Relaxed crystal structures

LuWO4Cl (P-1), relaxed in r2SCAN:
{"group": "P-1", "cell": {"a": 5.892, "b": 6.509, "c": 6.861, "alpha": 73.56, "beta": 76.96, "gamma": 70.64}, "sites": [["Lu", "2i", 0.2421, 0.2008, 0.368], ["W", "2i", 0.3813, 0.3561, 0.7644], ["O", "2i", 0.0909, 0.5217, 0.7009], ["O", "2i", 0.3593, 0.2522, 0.0319], ["O", "2i", 0.4184, 0.4748, 0.3116], ["O", "2i", 0.4747, 0.1293, 0.6314], ["Cl", "2i", -0.0013, 0.0327, 0.7292]]}

Th(AsO4)Cl (Cmcm), relaxed in r2SCAN:
{"group": "Cmcm", "cell": {"a": 5.451, "b": 12.276, "c": 7.285}, "sites": [["Th", "4c", 0, 0.0853, 0.25], ["As", "4c", 0, 0.8085, 0.25], ["O", "8f", 0, 0.9, 0.4266], ["O", "8g", 0.2516, 0.7327, 0.25], ["Cl", "4c", 0, 0.5026, 0.25]]}

Hf(AsO4)Cl (P4/nmm), relaxed in r2SCAN:
{"group": "P4/nmm", "origin": 2, "cell": {"a": 6.708, "c": 5.206}, "sites": [["Hf", "2c", 0.25, 0.25, 0.2393], ["As", "2a", 0.75, 0.25, 0], ["O", "8i", 0.25, 0.5481, 0.1889], ["Cl", "2c", 0.25, 0.25, 0.7042]]}

Th(AsO4)Cl (P4/nmm), relaxed in r2SCAN:
{"group": "P4/nmm", "origin": 2, "cell": {"a": 7.171, "c": 5.67}, "sites": [["Th", "2c", 0.25, 0.25, 0.2272], ["As", "2a", 0.75, 0.25, 0], ["O", "8i", 0.25, 0.5588, 0.1716], ["Cl", "2c", 0.25, 0.25, 0.7188]]}

Hf(AsO4)Cl (P21/m), relaxed in r2SCAN:
{"group": "P2_1/m", "cell": {"a": 4.998, "b": 6.623, "c": 6.327, "beta": 110.27}, "sites": [["Hf", "2e", 0.0475, 0.25, 0.3876], ["As", "2e", 0.7648, 0.25, 0.7619], ["O", "2e", 0.4113, 0.25, 0.6741], ["O", "2e", 0.9094, 0.25, 0.0372], ["O", "4f", 0.0963, 0.5645, 0.3598], ["Cl", "2e", 0.4882, 0.25, 0.2253]]}

SrReO4Cl (Pmn21), relaxed in r2SCAN:
{"group": "Pmn2_1", "cell": {"a": 5.691, "b": 9.433, "c": 4.354}, "sites": [["Sr", "2a", 0, 0.1819, 0], ["Re", "2a", 0, 0.6315, 0.0862], ["O", "2a", 0, 0.4559, 0.9715], ["O", "2a", 0, 0.6299, 0.4795], ["O", "4b", 0.2454, 0.2787, 0.4816], ["Cl", "2a", 0, 0.9615, 0.4922]]}

PbReO4Cl (Pmn21), relaxed in r2SCAN:
{"group": "Pmn2_1", "cell": {"a": 5.719, "b": 9.446, "c": 4.516}, "sites": [["Pb", "2a", 0, 0.1774, 0], ["Re", "2a", 0, 0.6301, 0.0079], ["O", "2a", 0, 0.4559, 0.8926], ["O", "2a", 0, 0.6291, 0.3868], ["O", "4b", 0.2483, 0.2807, 0.3981], ["Cl", "2a", 0, 0.9632, 0.4337]]}

Th(AsO4)Cl (C2/c), relaxed in r2SCAN:
{"group": "C2/c", "cell": {"a": 8.628, "b": 8.429, "c": 9.98, "beta": 123.66}, "sites": [["Th", "4b", 0, 0.5, 0], ["As", "4e", 0, 0.1537, 0.25], ["O", "8f", 0.1905, 0.0396, 0.3546], ["O", "8f", 0.0213, 0.2718, 0.1247], ["Cl", "4e", 0, 0.6572, 0.25]]}
